Relaxed structures from a DFT study of these cases:
- a single Cu adatom on bare monoclinic HfO2(-111)
- a 2-atom Cu cluster on bare monoclinic HfO2(-111)
- a 3-atom Cu cluster on bare monoclinic HfO2(-111)
- a 4-atom Cu cluster on bare monoclinic HfO2(-111)
- a 5-atom Cu cluster on bare monoclinic HfO2(-111)
- a 6-atom Cu cluster on bare monoclinic HfO2(-111)

They can include metastable forms and reference structures, such as a clean host or a free molecule. Learned potentials proposed many of the starting structures, and made any amorphous part.

A slab (Cu6Hf36O72), relaxed in r2SCAN+rVV10 with the first 36 atoms held:
114
Lattice="11.8704 0 0 -4.9449 11.0328 0 0 0 27.3" pbc="T T F"
O 7.924 3.174 2
O 2.319 6.852 2
O -3.286 10.529 2
O 10.59 0.416 2.448
O 4.985 4.093 2.448
O -0.62 7.771 2.448
O 4.385 0.5 2.553
O -1.22 4.177 2.553
O 5.045 7.855 2.553
O 8.164 0.628 2.949
Hf 9.442 2.306 2.904
O 2.559 4.306 2.949
Hf 3.837 5.984 2.904
O -3.046 7.983 2.949
Hf -1.768 9.662 2.904
O 1.771 1.988 3.136
O 8.036 5.665 3.136
O 2.431 9.343 3.136
Hf 3.79 2.556 3.16
Hf -1.815 6.234 3.16
Hf 4.451 9.911 3.16
Hf 6.25 0.095 3.445
Hf 0.579 0.316 3.425
Hf 0.645 3.772 3.445
Hf 6.844 3.994 3.425
Hf 6.91 7.45 3.445
Hf 1.239 7.671 3.425
O 5.826 2.098 3.943
O 0.221 5.776 3.943
O 6.486 9.454 3.943
O -0.571 2.208 4.154
O 5.695 5.886 4.154
O 0.09 9.564 4.154
O 8.513 3.06 4.492
O 2.908 6.738 4.492
O -2.697 10.416 4.492
O 3.736 2.886 5.13
O -1.872 6.581 5.136
O 4.399 10.255 5.12
O 6.631 0.184 5.495
O 1.032 3.858 5.498
O 7.303 7.525 5.503
O 0.228 0.264 5.736
O 6.497 3.944 5.727
O 0.884 7.623 5.737
Hf 5.482 2.019 6.031
Hf -0.129 5.71 6.032
Hf 6.161 9.377 6.044
O 4.21 0.432 6.227
O -1.394 4.106 6.176
O 4.883 7.778 6.201
Hf -0.287 2.24 6.271
Hf 5.979 5.918 6.27
Hf 0.379 9.608 6.3
Hf 8.541 3.535 6.482
Hf 2.932 7.219 6.485
Hf -2.681 10.863 6.514
O 9.649 1.677 6.588
O 4.03 5.353 6.554
O -1.554 9.03 6.584
Hf 8.372 0.076 6.726
Hf 2.769 3.771 6.727
Hf -2.837 7.46 6.77
O 1.77 1.829 7.043
O 2.435 9.192 7.031
O 8.027 5.512 7.06
O 7.221 1.925 7.276
O 1.612 5.609 7.276
O -3.974 9.275 7.282
O 4.536 2.922 7.631
O 5.126 10.22 7.602
O -1.098 6.543 7.655
O -0.228 2.785 8.274
O 5.968 6.31 8.298
O 0.455 10.102 8.302
O 8.834 3.567 8.603
O 3.23 7.244 8.608
O -2.383 10.954 8.68
O 8.05 0.006 8.832
O 2.429 3.693 8.808
O -3.201 7.355 8.849
O 0.145 0.144 9.334
Hf 1.452 1.758 9.25
Hf 7.617 2.001 9.324
Hf 7.706 5.432 9.28
Hf 1.999 5.676 9.328
Hf 2.077 9.125 9.323
Hf -3.612 9.362 9.474
Hf 4.488 3.271 9.594
Hf -1.127 6.873 9.633
O 6.292 8.801 9.632
Hf 5.114 10.57 9.575
O 6.516 3.804 9.665
O 0.903 7.453 9.655
O 5.713 1.497 9.831
Hf 5.035 7.163 9.838
Hf -1.206 3.464 9.853
O 0.115 5.116 9.884
O -1.502 8.918 9.914
Hf -0.551 10.904 9.9
O 9.485 1.622 10.215
O 3.869 5.291 10.223
O 3.293 1.769 10.266
O -2.347 5.299 10.303
O 3.926 9.012 10.322
O 0.316 2.527 10.802
O 6.615 6.305 10.802
O 1.113 9.992 10.82
Cu 7.841 7.474 11.689
Cu 0.643 0.978 11.874
Cu -2.09 8.767 11.912
Cu -4.152 9.75 12.277
Cu -0.099 10.041 12.339
Cu 2.742 0.003 12.53

A slab (Cu6Hf36O72), relaxed in r2SCAN+rVV10 with the first 36 atoms held:
114
Lattice="11.8704 0 0 -4.9449 11.0328 0 0 0 27.3" pbc="T T F"
O 7.924 3.174 2
O 2.319 6.852 2
O -3.286 10.529 2
O 10.59 0.416 2.448
O 4.985 4.093 2.448
O -0.62 7.771 2.448
O 4.385 0.5 2.553
O -1.22 4.177 2.553
O 5.045 7.855 2.553
O 8.164 0.628 2.949
Hf 9.442 2.306 2.904
O 2.559 4.306 2.949
Hf 3.837 5.984 2.904
O -3.046 7.983 2.949
Hf -1.768 9.662 2.904
O 1.771 1.988 3.136
O 8.036 5.665 3.136
O 2.431 9.343 3.136
Hf 3.79 2.556 3.16
Hf -1.815 6.234 3.16
Hf 4.451 9.911 3.16
Hf 6.25 0.095 3.445
Hf 0.579 0.316 3.425
Hf 0.645 3.772 3.445
Hf 6.844 3.994 3.425
Hf 6.91 7.45 3.445
Hf 1.239 7.671 3.425
O 5.826 2.098 3.943
O 0.221 5.776 3.943
O 6.486 9.454 3.943
O -0.571 2.208 4.154
O 5.695 5.886 4.154
O 0.09 9.564 4.154
O 8.513 3.06 4.492
O 2.908 6.738 4.492
O -2.697 10.416 4.492
O 3.726 2.897 5.136
O -1.862 6.57 5.127
O 4.397 10.243 5.132
O 6.631 0.179 5.497
O 1.036 3.849 5.504
O 7.296 7.541 5.496
O 0.228 0.262 5.729
O 6.492 3.938 5.737
O 0.882 7.615 5.735
Hf 5.468 2.031 6.033
Hf -0.096 5.697 6.044
Hf 6.139 9.374 6.034
O 4.212 0.424 6.2
O -1.379 4.1 6.217
O 4.87 7.787 6.214
Hf -0.288 2.237 6.27
Hf 5.983 5.92 6.275
Hf 0.371 9.594 6.273
Hf 8.54 3.528 6.483
Hf 2.92 7.195 6.512
Hf -2.672 10.893 6.492
O 9.635 1.665 6.56
O 4.049 5.354 6.577
O -1.574 9.033 6.583
Hf 8.365 0.073 6.734
Hf -2.836 7.43 6.731
Hf 2.767 3.777 6.782
O 8.059 5.504 7.022
O 2.409 9.192 7.036
O 1.746 1.835 7.064
O 7.215 1.916 7.274
O 1.632 5.601 7.293
O -3.991 9.286 7.28
O 4.497 2.862 7.647
O -1.101 6.564 7.625
O 5.175 10.249 7.651
O -0.295 2.64 8.302
O 6.097 6.431 8.251
O 0.388 10.056 8.296
O 8.821 3.561 8.607
O -2.403 10.958 8.632
O 3.221 7.317 8.656
O -3.166 7.365 8.829
O 3.08 11.024 8.823
O 2.397 3.643 8.866
Hf 1.407 1.765 9.309
Hf 7.582 1.986 9.322
Hf 7.686 5.449 9.302
Hf 2.053 9.125 9.326
Hf -3.608 9.368 9.325
Hf 2.056 5.692 9.49
Hf 4.5 3.227 9.636
O 6.515 3.777 9.622
Hf -1.141 6.89 9.589
O 0.846 7.458 9.576
Hf 5.117 10.614 9.618
O 0.212 0.128 9.681
O 0.048 5.109 9.725
O 5.685 1.441 9.831
Hf -1.266 3.477 9.825
O 4.124 5.235 9.8
Hf 5.062 7.208 9.813
O 6.343 8.854 9.809
Hf -0.529 10.786 9.905
O 9.449 1.607 10.222
O -1.748 8.966 10.222
O -2.347 5.347 10.314
O 3.211 1.602 10.444
O 3.903 9.124 10.408
O 0.261 2.604 10.824
O 6.652 6.296 10.784
O 0.984 9.917 10.794
Cu 1.197 4.129 11.568
Cu 3.437 7.59 11.903
Cu 3.17 2.903 11.973
Cu 3.103 5.313 12.155
Cu 5.364 6.034 12.215
Cu 4.72 4.041 13.293

A slab (Cu6Hf36O72), relaxed in r2SCAN+rVV10 with the first 36 atoms held:
114
Lattice="11.8704 0 0 -4.9449 11.0328 0 0 0 27.3" pbc="T T F"
O 7.924 3.174 2
O 2.319 6.852 2
O -3.286 10.529 2
O 10.59 0.416 2.448
O 4.985 4.093 2.448
O -0.62 7.771 2.448
O 4.385 0.5 2.553
O -1.22 4.177 2.553
O 5.045 7.855 2.553
O 8.164 0.628 2.949
Hf 9.442 2.306 2.904
O 2.559 4.306 2.949
Hf 3.837 5.984 2.904
O -3.046 7.983 2.949
Hf -1.768 9.662 2.904
O 1.771 1.988 3.136
O 8.036 5.665 3.136
O 2.431 9.343 3.136
Hf 3.79 2.556 3.16
Hf -1.815 6.234 3.16
Hf 4.451 9.911 3.16
Hf 6.25 0.095 3.445
Hf 0.579 0.316 3.425
Hf 0.645 3.772 3.445
Hf 6.844 3.994 3.425
Hf 6.91 7.45 3.445
Hf 1.239 7.671 3.425
O 5.826 2.098 3.943
O 0.221 5.776 3.943
O 6.486 9.454 3.943
O -0.571 2.208 4.154
O 5.695 5.886 4.154
O 0.09 9.564 4.154
O 8.513 3.06 4.492
O 2.908 6.738 4.492
O -2.697 10.416 4.492
O 3.735 2.904 5.137
O -1.87 6.57 5.124
O 4.397 10.245 5.133
O 6.633 0.185 5.499
O 1.036 3.845 5.503
O 7.295 7.535 5.493
O 0.229 0.264 5.733
O 6.494 3.939 5.738
O 0.881 7.623 5.729
Hf 5.472 2.033 6.042
Hf -0.104 5.7 6.037
Hf 6.14 9.375 6.034
O 4.209 0.429 6.188
O -1.378 4.099 6.216
O 4.873 7.787 6.208
Hf -0.284 2.24 6.276
Hf 5.982 5.922 6.28
Hf 0.371 9.599 6.269
Hf 8.544 3.524 6.487
Hf 2.924 7.207 6.507
Hf -2.672 10.889 6.489
O 9.638 1.665 6.559
O 4.054 5.36 6.589
O -1.572 9.031 6.579
Hf 8.368 0.076 6.738
Hf -2.839 7.433 6.728
Hf 2.776 3.78 6.772
O 8.049 5.5 7.034
O 2.41 9.198 7.033
O 1.758 1.836 7.06
O 7.222 1.919 7.284
O 1.635 5.611 7.253
O -3.998 9.272 7.279
O -1.12 6.561 7.611
O 4.506 2.865 7.666
O 5.183 10.249 7.655
O -0.294 2.634 8.312
O 6.088 6.44 8.269
O 0.405 10.103 8.28
O 8.844 3.566 8.619
O -2.411 10.917 8.606
O 3.228 7.325 8.659
O 2.397 3.669 8.845
O -3.175 7.355 8.832
O 3.095 11.031 8.828
Hf 1.445 1.754 9.291
Hf 7.602 1.993 9.335
Hf 7.708 5.419 9.283
Hf 2.045 9.139 9.319
Hf -3.612 9.358 9.329
Hf 1.994 5.706 9.425
O 0.816 7.486 9.488
O 6.51 3.772 9.611
Hf -1.159 6.896 9.579
Hf 5.135 10.622 9.621
O 0.226 0.128 9.697
Hf 4.468 3.199 9.664
O 0.034 5.136 9.681
O 4.107 5.252 9.842
Hf 5.066 7.175 9.843
O 6.338 8.84 9.836
O 5.717 1.45 9.877
Hf -1.201 3.484 9.862
Hf -0.536 10.806 9.885
O 9.485 1.607 10.237
O -1.753 8.967 10.217
O 3.256 1.604 10.306
O -2.346 5.342 10.326
O 3.9 9.151 10.431
O 0.399 2.674 10.821
O 6.638 6.236 10.789
O 0.976 9.916 10.783
Cu 1.79 3.736 11.699
Cu 3.127 5.652 11.763
Cu 3.452 7.953 11.974
Cu 5.631 5.561 12.251
Cu 3.969 3.967 13.008
Cu 4.063 6.383 13.714

A slab (Cu6Hf36O72), relaxed in r2SCAN+rVV10 with the first 36 atoms held:
114
Lattice="11.8704 0 0 -4.9449 11.0328 0 0 0 27.3" pbc="T T F"
O 7.924 3.174 2
O 2.319 6.852 2
O -3.286 10.529 2
O 10.59 0.416 2.448
O 4.985 4.093 2.448
O -0.62 7.771 2.448
O 4.385 0.5 2.553
O -1.22 4.177 2.553
O 5.045 7.855 2.553
O 8.164 0.628 2.949
Hf 9.442 2.306 2.904
O 2.559 4.306 2.949
Hf 3.837 5.984 2.904
O -3.046 7.983 2.949
Hf -1.768 9.662 2.904
O 1.771 1.988 3.136
O 8.036 5.665 3.136
O 2.431 9.343 3.136
Hf 3.79 2.556 3.16
Hf -1.815 6.234 3.16
Hf 4.451 9.911 3.16
Hf 6.25 0.095 3.445
Hf 0.579 0.316 3.425
Hf 0.645 3.772 3.445
Hf 6.844 3.994 3.425
Hf 6.91 7.45 3.445
Hf 1.239 7.671 3.425
O 5.826 2.098 3.943
O 0.221 5.776 3.943
O 6.486 9.454 3.943
O -0.571 2.208 4.154
O 5.695 5.886 4.154
O 0.09 9.564 4.154
O 8.513 3.06 4.492
O 2.908 6.738 4.492
O -2.697 10.416 4.492
O 3.735 2.896 5.119
O -1.868 6.564 5.133
O 4.394 10.26 5.136
O 6.64 0.167 5.503
O 1.024 3.862 5.493
O 7.298 7.534 5.497
O 0.226 0.26 5.736
O 6.489 3.943 5.732
O 0.896 7.624 5.732
Hf 5.501 2.025 6.041
Hf -0.125 5.698 6.034
Hf 6.139 9.383 6.027
O 4.226 0.421 6.215
O -1.39 4.107 6.225
O 4.872 7.785 6.179
Hf -0.282 2.243 6.283
Hf 5.977 5.916 6.27
Hf 0.373 9.595 6.274
Hf 8.531 3.513 6.519
Hf 2.938 7.217 6.487
Hf -2.67 10.89 6.488
O 9.658 1.672 6.586
O 4.035 5.36 6.584
O -1.575 9.022 6.551
Hf 2.761 3.756 6.722
Hf -2.837 7.434 6.736
Hf 8.368 0.107 6.772
O 1.77 1.834 7.03
O 8.028 5.507 7.044
O 2.429 9.2 7.072
O 7.237 1.928 7.264
O 1.611 5.605 7.278
O -3.989 9.273 7.28
O 4.46 2.879 7.593
O -1.073 6.586 7.65
O 5.171 10.22 7.646
O -0.229 2.716 8.288
O 6.02 6.447 8.271
O 0.372 9.971 8.306
O 3.205 7.255 8.613
O -2.361 10.909 8.607
O 8.846 3.584 8.688
O 2.427 3.687 8.827
O -3.161 7.351 8.826
O 8.031 0.022 8.867
Hf 1.414 1.771 9.331
Hf 7.663 5.448 9.292
Hf 2.002 5.692 9.325
Hf 2.111 9.124 9.298
Hf -3.591 9.346 9.33
O 6.399 3.82 9.357
Hf 7.58 2.05 9.472
O 0.255 0.084 9.634
O 5.628 1.449 9.573
Hf 4.439 3.221 9.562
Hf -1.124 6.944 9.617
Hf 5.162 10.516 9.612
O 0.899 7.495 9.709
O 0.077 5.182 9.817
Hf -0.564 10.85 9.831
Hf -1.135 3.489 9.911
Hf 5.08 7.118 9.882
O 6.388 8.791 9.867
O 9.714 1.516 10.048
O 3.862 5.294 10.209
O -1.72 8.964 10.234
O 3.274 1.661 10.319
O 3.934 8.989 10.318
O -2.352 5.458 10.417
O 0.402 2.623 10.774
O 6.591 6.213 10.768
O 1.048 10.05 10.807
Cu 6.956 0.322 11.818
Cu 9.193 1.739 11.843
Cu 8.733 4.296 11.817
Cu 7.17 2.615 12.391
Cu 8.261 0.842 13.757
Cu 9.22 3.011 13.772

A slab (Cu6Hf36O72), relaxed in r2SCAN+rVV10 with the first 36 atoms held:
114
Lattice="11.8704 0 0 -4.9449 11.0328 0 0 0 27.3" pbc="T T F"
O 7.924 3.174 2
O 2.319 6.852 2
O -3.286 10.529 2
O 10.59 0.416 2.448
O 4.985 4.093 2.448
O -0.62 7.771 2.448
O 4.385 0.5 2.553
O -1.22 4.177 2.553
O 5.045 7.855 2.553
O 8.164 0.628 2.949
Hf 9.442 2.306 2.904
O 2.559 4.306 2.949
Hf 3.837 5.984 2.904
O -3.046 7.983 2.949
Hf -1.768 9.662 2.904
O 1.771 1.988 3.136
O 8.036 5.665 3.136
O 2.431 9.343 3.136
Hf 3.79 2.556 3.16
Hf -1.815 6.234 3.16
Hf 4.451 9.911 3.16
Hf 6.25 0.095 3.445
Hf 0.579 0.316 3.425
Hf 0.645 3.772 3.445
Hf 6.844 3.994 3.425
Hf 6.91 7.45 3.445
Hf 1.239 7.671 3.425
O 5.826 2.098 3.943
O 0.221 5.776 3.943
O 6.486 9.454 3.943
O -0.571 2.208 4.154
O 5.695 5.886 4.154
O 0.09 9.564 4.154
O 8.513 3.06 4.492
O 2.908 6.738 4.492
O -2.697 10.416 4.492
O 3.734 2.887 5.134
O -1.865 6.584 5.133
O 4.394 10.261 5.114
O 6.629 0.186 5.494
O 1.035 3.858 5.5
O 7.302 7.523 5.501
O 0.228 0.27 5.732
O 6.496 3.943 5.732
O 0.888 7.619 5.737
Hf 5.479 2.017 6.032
Hf -0.12 5.707 6.026
Hf 6.157 9.384 6.047
O 4.216 0.429 6.227
O -1.396 4.11 6.168
O 4.884 7.776 6.198
Hf -0.291 2.239 6.27
Hf 5.98 5.919 6.269
Hf 0.384 9.603 6.295
Hf 8.541 3.543 6.479
Hf 2.938 7.225 6.492
Hf -2.677 10.867 6.515
O 9.644 1.687 6.602
O 4.031 5.35 6.563
O -1.547 9.026 6.586
Hf 8.374 0.068 6.729
Hf 2.771 3.765 6.735
Hf -2.839 7.463 6.76
O 2.429 9.195 7.033
O 1.765 1.829 7.055
O 8.033 5.523 7.055
O 7.214 1.923 7.279
O 1.623 5.609 7.285
O -3.962 9.28 7.261
O 4.522 2.9 7.649
O -1.09 6.534 7.645
O 5.107 10.219 7.578
O -0.223 2.815 8.266
O 5.979 6.302 8.296
O 0.441 10.071 8.309
O 8.808 3.595 8.601
O 3.255 7.271 8.629
O -2.356 10.948 8.672
O 2.429 3.674 8.828
O -3.183 7.375 8.845
O 8.038 0.002 8.855
O 0.139 0.156 9.238
Hf 1.428 1.756 9.261
Hf 7.577 2.019 9.315
Hf 7.706 5.451 9.283
Hf 2.018 5.679 9.331
Hf 2.062 9.149 9.372
O 6.274 8.807 9.518
Hf -3.635 9.383 9.454
Hf 4.47 3.264 9.616
Hf -1.102 6.858 9.606
O 0.922 7.441 9.641
Hf 5.107 10.628 9.586
O 6.494 3.816 9.672
O 5.671 1.5 9.842
Hf -1.229 3.489 9.828
Hf 5.053 7.177 9.831
O 0.137 5.106 9.9
Hf -0.519 10.836 9.937
O -1.454 8.857 10.022
O 9.447 1.677 10.181
O 3.878 5.284 10.225
O -2.334 5.322 10.302
O 3.237 1.788 10.405
O 3.946 9.027 10.449
O 0.225 2.466 10.8
O 6.627 6.324 10.797
O 1.039 9.979 10.81
Cu 2.262 0.496 11.748
Cu 7.597 7.689 11.748
Cu -0.307 0.848 11.758
Cu -2.323 9.127 11.766
Cu 5.33 9.775 12.056
Cu -4.289 9.92 12.468

A slab (Cu6Hf36O72), relaxed in r2SCAN+rVV10 with the first 36 atoms held:
114
Lattice="11.8704 0 0 -4.9449 11.0328 0 0 0 27.3" pbc="T T F"
O 7.924 3.174 2
O 2.319 6.852 2
O -3.286 10.529 2
O 10.59 0.416 2.448
O 4.985 4.093 2.448
O -0.62 7.771 2.448
O 4.385 0.5 2.553
O -1.22 4.177 2.553
O 5.045 7.855 2.553
O 8.164 0.628 2.949
Hf 9.442 2.306 2.904
O 2.559 4.306 2.949
Hf 3.837 5.984 2.904
O -3.046 7.983 2.949
Hf -1.768 9.662 2.904
O 1.771 1.988 3.136
O 8.036 5.665 3.136
O 2.431 9.343 3.136
Hf 3.79 2.556 3.16
Hf -1.815 6.234 3.16
Hf 4.451 9.911 3.16
Hf 6.25 0.095 3.445
Hf 0.579 0.316 3.425
Hf 0.645 3.772 3.445
Hf 6.844 3.994 3.425
Hf 6.91 7.45 3.445
Hf 1.239 7.671 3.425
O 5.826 2.098 3.943
O 0.221 5.776 3.943
O 6.486 9.454 3.943
O -0.571 2.208 4.154
O 5.695 5.886 4.154
O 0.09 9.564 4.154
O 8.513 3.06 4.492
O 2.908 6.738 4.492
O -2.697 10.416 4.492
O 3.734 2.908 5.113
O -1.87 6.569 5.133
O 4.401 10.264 5.133
O 6.642 0.169 5.501
O 1.025 3.862 5.494
O 7.301 7.537 5.5
O 0.229 0.264 5.736
O 6.493 3.948 5.732
O 0.892 7.622 5.731
Hf 5.497 2.029 6.047
Hf -0.127 5.695 6.033
Hf 6.145 9.386 6.026
O 4.223 0.421 6.193
O -1.391 4.107 6.222
O 4.869 7.788 6.165
Hf -0.277 2.248 6.294
Hf 5.975 5.917 6.27
Hf 0.375 9.597 6.267
Hf 8.533 3.513 6.516
Hf 2.936 7.222 6.479
Hf -2.667 10.904 6.492
O 9.665 1.671 6.588
O 4.04 5.365 6.604
O -1.573 9.028 6.562
Hf 2.77 3.747 6.728
Hf -2.835 7.444 6.735
Hf 8.372 0.109 6.761
O 1.768 1.839 7.036
O 8.03 5.508 7.053
O 2.428 9.201 7.057
O 7.247 1.925 7.261
O 1.61 5.601 7.278
O -3.982 9.288 7.286
O 4.444 2.859 7.578
O -1.083 6.577 7.648
O 5.176 10.212 7.645
O -0.219 2.724 8.307
O 6.045 6.499 8.265
O 0.379 9.99 8.293
O 3.207 7.272 8.599
O -2.346 10.95 8.629
O 8.855 3.594 8.669
O 8.03 0.023 8.845
O -3.176 7.353 8.827
O 2.435 3.683 8.854
O 6.404 3.837 9.229
Hf 7.696 5.435 9.26
Hf 1.974 5.698 9.314
Hf 2.105 9.13 9.282
Hf -3.586 9.357 9.331
Hf 1.406 1.796 9.37
O 5.616 1.455 9.524
Hf 7.577 2.032 9.456
O 0.262 0.089 9.634
Hf 4.449 3.276 9.585
Hf -1.132 6.946 9.615
Hf 5.165 10.539 9.607
O 0.89 7.497 9.664
O 0.07 5.183 9.849
Hf 5.037 7.168 9.828
Hf -0.549 10.855 9.829
Hf -1.176 3.483 9.934
O 6.406 8.787 9.906
O 9.764 1.506 10.016
O 3.844 5.358 10.181
O -1.726 8.961 10.225
O 3.933 9 10.302
O 3.287 1.675 10.447
O -2.365 5.466 10.403
O 0.379 2.621 10.807
O 6.493 6.142 10.8
O 1.022 9.999 10.796
Cu 6.959 0.313 11.747
Cu 8.529 4.16 11.736
Cu 8.893 1.758 11.763
Cu 5.966 4.52 11.75
Cu 4.659 2.435 12.054
Cu 6.918 2.551 12.449

A slab (Cu6Hf36O72), relaxed in r2SCAN+rVV10 with the first 36 atoms held:
114
Lattice="11.8704 0 0 -4.9449 11.0328 0 0 0 27.3" pbc="T T F"
O 7.924 3.174 2
O 2.319 6.852 2
O -3.286 10.529 2
O 10.59 0.416 2.448
O 4.985 4.093 2.448
O -0.62 7.771 2.448
O 4.385 0.5 2.553
O -1.22 4.177 2.553
O 5.045 7.855 2.553
O 8.164 0.628 2.949
Hf 9.442 2.306 2.904
O 2.559 4.306 2.949
Hf 3.837 5.984 2.904
O -3.046 7.983 2.949
Hf -1.768 9.662 2.904
O 1.771 1.988 3.136
O 8.036 5.665 3.136
O 2.431 9.343 3.136
Hf 3.79 2.556 3.16
Hf -1.815 6.234 3.16
Hf 4.451 9.911 3.16
Hf 6.25 0.095 3.445
Hf 0.579 0.316 3.425
Hf 0.645 3.772 3.445
Hf 6.844 3.994 3.425
Hf 6.91 7.45 3.445
Hf 1.239 7.671 3.425
O 5.826 2.098 3.943
O 0.221 5.776 3.943
O 6.486 9.454 3.943
O -0.571 2.208 4.154
O 5.695 5.886 4.154
O 0.09 9.564 4.154
O 8.513 3.06 4.492
O 2.908 6.738 4.492
O -2.697 10.416 4.492
O 3.727 2.9 5.135
O -1.86 6.576 5.126
O 4.398 10.248 5.131
O 6.631 0.181 5.497
O 1.039 3.85 5.504
O 7.297 7.542 5.495
O 0.227 0.263 5.729
O 6.492 3.939 5.737
O 0.881 7.616 5.733
Hf 5.467 2.031 6.035
Hf -0.094 5.695 6.045
Hf 6.139 9.373 6.034
O 4.21 0.424 6.192
O -1.381 4.101 6.204
O 4.868 7.788 6.202
Hf -0.286 2.238 6.269
Hf 5.983 5.92 6.272
Hf 0.372 9.594 6.272
Hf 8.542 3.531 6.482
Hf 2.92 7.199 6.51
Hf -2.672 10.896 6.491
O 9.639 1.663 6.568
O 4.053 5.354 6.58
O -1.571 9.032 6.59
Hf 8.365 0.075 6.732
Hf -2.836 7.431 6.729
Hf 2.769 3.781 6.783
O 8.064 5.503 7.02
O 2.408 9.193 7.031
O 1.747 1.834 7.064
O 7.216 1.916 7.274
O 1.635 5.605 7.292
O -3.99 9.287 7.279
O 4.495 2.856 7.65
O -1.102 6.554 7.628
O 5.17 10.237 7.653
O 6.109 6.451 8.242
O -0.285 2.669 8.295
O 0.395 10.073 8.293
O 8.827 3.562 8.606
O -2.397 10.959 8.631
O 3.231 7.325 8.65
O -3.162 7.37 8.828
O 3.081 11.026 8.822
O 2.398 3.651 8.863
Hf 1.413 1.77 9.305
Hf 7.585 1.987 9.32
Hf 7.691 5.453 9.299
Hf 2.055 9.13 9.324
Hf -3.604 9.371 9.322
Hf 2.066 5.699 9.493
O 0.207 0.138 9.649
Hf 4.506 3.236 9.641
O 6.517 3.782 9.6
Hf -1.138 6.896 9.588
O 0.85 7.463 9.554
Hf 5.119 10.619 9.616
O 5.693 1.446 9.848
Hf -1.263 3.481 9.822
O 0.056 5.116 9.751
O 4.133 5.24 9.786
Hf 5.069 7.218 9.801
O 6.35 8.864 9.83
Hf -0.525 10.791 9.904
O 9.453 1.608 10.219
O -1.745 8.97 10.221
O -2.345 5.352 10.309
O 3.21 1.602 10.439
O 3.901 9.127 10.414
O 0.261 2.599 10.822
O 6.653 6.295 10.778
O 0.984 9.913 10.792
Cu 1.181 4.144 11.547
Cu 3.143 2.92 11.941
Cu 3.429 7.601 11.858
Cu 3.085 5.326 12.166
Cu 5.339 6.045 12.182
Cu 4.744 4.022 13.214

A slab (Cu6Hf36O72), relaxed in PBEsol with the first 36 atoms held:
114
Lattice="11.8704 0 0 -4.9449 11.0328 0 0 0 27.3" pbc="T T F"
O 7.924 3.174 2
O 2.319 6.852 2
O -3.286 10.529 2
O 10.59 0.416 2.448
O 4.985 4.093 2.448
O -0.62 7.771 2.448
O 4.385 0.5 2.553
O -1.22 4.177 2.553
O 5.045 7.855 2.553
O 8.164 0.628 2.949
Hf 9.442 2.306 2.904
O 2.559 4.306 2.949
Hf 3.837 5.984 2.904
O -3.046 7.983 2.949
Hf -1.768 9.662 2.904
O 1.771 1.988 3.136
O 8.036 5.665 3.136
O 2.431 9.343 3.136
Hf 3.79 2.556 3.16
Hf -1.815 6.234 3.16
Hf 4.451 9.911 3.16
Hf 6.25 0.095 3.445
Hf 0.579 0.316 3.425
Hf 0.645 3.772 3.445
Hf 6.844 3.994 3.425
Hf 6.91 7.45 3.445
Hf 1.239 7.671 3.425
O 5.826 2.098 3.943
O 0.221 5.776 3.943
O 6.486 9.454 3.943
O -0.571 2.208 4.154
O 5.695 5.886 4.154
O 0.09 9.564 4.154
O 8.513 3.06 4.492
O 2.908 6.738 4.492
O -2.697 10.416 4.492
O 3.732 2.884 5.134
O -1.867 6.579 5.133
O 4.393 10.257 5.113
O 6.626 0.186 5.492
O 1.033 3.858 5.499
O 7.299 7.524 5.499
O 0.229 0.268 5.728
O 6.498 3.942 5.728
O 0.89 7.616 5.732
Hf 5.474 2.012 6.026
Hf -0.124 5.702 6.02
Hf 6.154 9.378 6.041
O 4.213 0.425 6.227
O -1.399 4.107 6.169
O 4.88 7.773 6.195
Hf -0.289 2.239 6.269
Hf 5.982 5.92 6.267
Hf 0.385 9.603 6.291
Hf 8.536 3.54 6.478
Hf 2.933 7.221 6.492
Hf -2.684 10.862 6.516
O 9.643 1.688 6.6
O 4.032 5.349 6.566
O -1.547 9.026 6.582
Hf 8.374 0.07 6.729
Hf 2.77 3.765 6.739
Hf -2.839 7.466 6.763
O 2.424 9.192 7.032
O 1.76 1.827 7.055
O 8.028 5.522 7.056
O 7.214 1.921 7.274
O 1.624 5.604 7.284
O -3.964 9.276 7.26
O 4.519 2.898 7.643
O -1.091 6.537 7.638
O 5.103 10.217 7.571
O -0.224 2.815 8.263
O 5.982 6.314 8.292
O 0.44 10.07 8.306
O 8.803 3.595 8.6
O 3.251 7.271 8.632
O -2.36 10.943 8.669
O 8.033 0.001 8.849
O 2.426 3.667 8.829
O -3.181 7.377 8.845
O 0.132 0.151 9.218
Hf 1.424 1.747 9.261
Hf 7.575 2.02 9.308
Hf 7.705 5.45 9.278
Hf 2.02 5.677 9.327
Hf 2.058 9.143 9.365
O 6.271 8.808 9.514
Hf -3.64 9.388 9.46
Hf 4.467 3.259 9.609
Hf -1.103 6.85 9.599
O 0.921 7.434 9.643
Hf 5.1 10.63 9.577
O 6.488 3.815 9.66
Hf -1.232 3.485 9.822
Hf 5.053 7.178 9.829
O 5.672 1.502 9.85
O 0.137 5.103 9.9
Hf -0.516 10.833 9.932
O -1.441 8.853 10.018
O 9.441 1.674 10.173
O 3.878 5.277 10.214
O -2.333 5.318 10.292
O 3.24 1.776 10.401
O 3.947 9.03 10.443
O 0.216 2.461 10.797
O 6.618 6.309 10.796
O 1.038 9.975 10.804
Cu 2.261 0.461 11.706
Cu -0.271 0.826 11.722
Cu 7.579 7.678 11.729
Cu -2.318 9.086 11.746
Cu 5.353 9.75 12.019
Cu -4.275 9.898 12.457
